Relaxed point defects in TaCo3 (P63/mmc)

Each is one defect in a periodic cell, named by the atoms that it adds and removes. Nearby atoms may have rearranged, and its site needn't be the most stable one. Unless it was free, the lattice is the bulk crystal's, which may come from another functional.

One interstitial H atom (Co54HTa18, net moment 32.2 μB), relaxed in r2SCAN with the lattice free:
73
Lattice="-7.6906 -4.4402 0 7.6906 -4.4402 0 0 0 12.4984" pbc="T T T"
Co -2.564 -5.922 1.016
Co 2.563 -5.924 1.015
Co -6.412 -3.706 1.016
Co -3.843 -3.706 1.016
Co -1.285 -3.706 1.016
Co 1.282 -3.705 1.015
Co 3.844 -3.705 1.015
Co 6.411 -3.706 1.016
Co 0 -1.482 1.016
Ta 0 -5.924 1.109
Ta -2.564 -1.484 1.109
Ta 2.563 -1.485 1.109
Co -1.351 -6.705 3.113
Co 1.349 -6.705 3.115
Co -5.127 -4.365 3.113
Ta -2.564 -4.445 3.126
Co -0.001 -4.366 3.115
Ta 2.563 -4.445 3.109
Co 5.128 -4.366 3.115
Co -3.913 -2.264 3.115
Co -1.213 -2.265 3.113
Co 1.213 -2.263 3.115
Co 3.913 -2.263 3.115
Ta 0 -0.005 3.126
Ta -5.127 -5.914 5.128
Ta -0.009 -5.93 5.128
Ta -2.555 -1.49 5.128
Co -2.565 -5.925 5.215
Co 2.563 -5.94 5.201
Co -6.41 -3.703 5.215
Co -3.845 -3.703 5.215
Co -1.281 -3.706 5.215
Co 1.268 -3.697 5.201
Co 3.858 -3.697 5.201
Co 6.407 -3.706 5.215
Co 0.001 -1.485 5.215
H 2.563 -4.445 6.242
Co 0.001 -7.404 7.269
Co -3.845 -5.186 7.269
Co -1.281 -5.184 7.269
Co 1.268 -5.192 7.283
Co 3.858 -5.192 7.283
Co -2.565 -2.964 7.269
Co 2.563 -2.949 7.283
Co -1.283 -0.744 7.269
Co 1.281 -0.746 7.269
Ta -2.555 -7.4 7.356
Ta -5.127 -2.975 7.356
Ta -0.009 -2.959 7.356
Co -1.213 -6.625 9.371
Co 1.213 -6.626 9.368
Co -5.127 -4.525 9.371
Co -0.001 -4.523 9.368
Co 5.128 -4.523 9.368
Ta -2.564 -4.445 9.358
Ta 2.563 -4.445 9.374
Co -3.777 -2.186 9.368
Co -1.351 -2.185 9.371
Co 1.349 -2.185 9.368
Co 3.778 -2.185 9.368
Ta 0 -0.005 9.358
Ta -5.127 -2.964 11.374
Ta 0 -2.965 11.374
Ta 5.126 -2.965 11.374
Co 0 -7.408 11.467
Co -3.843 -5.183 11.467
Co -1.285 -5.183 11.467
Co 1.282 -5.184 11.469
Co 3.844 -5.184 11.469
Co -2.564 -2.968 11.467
Co 2.563 -2.966 11.469
Co -1.28 -0.743 11.467
Co 1.279 -0.743 11.467
